Relaxed structures: I4/mmm TiH2(101) on Fdd2 Ag2O3(010)

7 cells of TiH2(101) on 3 of Ag2O3(010), with [13-1] along [101]; the film is strained by +1.8% and −4.7% in the plane and +1.4% along its normal. The learned potential PET-MAD placed the film on the substrate, for up to three pairs of terminations. DFT then relaxed up to 6 Å on each side of the interface, with the rest of the substrate held and the rest of the film rigid, and the same atoms of each slab alone.

The strained slab of I4/mmm TiH2(101) alone (56 H and 28 Ti atoms), relaxed in r2SCAN+rVV10:
84
Lattice="1.8104 5.2388 0 -9.0522 5.2388 0 0 0 22.4" pbc="T T F"
H -2.113 2.775 6.47
H -4.958 3.524 6.47
H 0.215 5.021 6.47
H -2.63 5.769 6.47
H -5.475 6.517 6.47
H -8.32 7.266 6.47
H -5.993 9.511 6.47
Ti -0.975 1.487 7.342
Ti -3.82 2.235 7.342
Ti -1.492 4.481 7.342
Ti -4.338 5.229 7.342
Ti -7.182 5.978 7.342
Ti -4.855 8.223 7.342
Ti -7.7 8.971 7.342
H -0.334 3.158 7.955
H -3.179 3.906 7.955
H -6.024 4.654 7.955
H -8.869 5.403 7.955
H -0.851 6.151 7.955
H -3.696 6.899 7.955
H -6.541 7.648 7.955
H -0.917 1.422 9.213
H -1.434 4.416 9.213
H -4.279 5.164 9.213
H -7.124 5.912 9.213
H -1.952 7.409 9.213
H -4.796 8.158 9.213
H -7.641 8.906 9.213
Ti -0.278 3.096 9.915
Ti -3.123 3.844 9.915
Ti -5.968 4.593 9.915
Ti -8.813 5.341 9.915
Ti -0.796 6.089 9.915
Ti -3.641 6.838 9.915
Ti -6.486 7.586 9.915
H -1.966 2.52 10.571
H -4.811 3.269 10.571
H 0.361 4.766 10.571
H -2.484 5.514 10.571
H -5.329 6.262 10.571
H -8.174 7.011 10.571
H -5.846 9.256 10.571
H -0.204 2.996 11.815
H -3.049 3.745 11.815
H -5.894 4.493 11.815
H -8.739 5.242 11.815
H -0.721 5.99 11.815
H -3.566 6.738 11.815
H -6.411 7.487 11.815
Ti -1.892 2.424 12.474
Ti -4.737 3.172 12.474
Ti 0.436 4.669 12.474
Ti -2.409 5.417 12.474
Ti -5.254 6.166 12.474
Ti -8.099 6.914 12.474
Ti -5.772 9.159 12.474
H -0.73 1.099 13.163
H -1.248 4.093 13.163
H -4.093 4.841 13.163
H -6.938 5.59 13.163
H -1.765 7.087 13.163
H -4.61 7.835 13.163
H -7.455 8.583 13.163
H -1.843 2.363 14.387
H -4.688 3.111 14.387
H 0.484 4.608 14.387
H -2.361 5.357 14.387
H -5.206 6.105 14.387
H -8.051 6.853 14.387
H -5.723 9.099 14.387
Ti -0.684 1.042 15.011
Ti -1.201 4.035 15.011
Ti -4.046 4.784 15.011
Ti -6.891 5.532 15.011
Ti -1.718 7.029 15.011
Ti -4.563 7.778 15.011
Ti -7.408 8.526 15.011
H -0.058 2.753 15.827
H -2.903 3.501 15.827
H -5.748 4.249 15.827
H -8.593 4.998 15.827
H -0.575 5.746 15.827
H -3.42 6.495 15.827
H -6.265 7.243 15.827
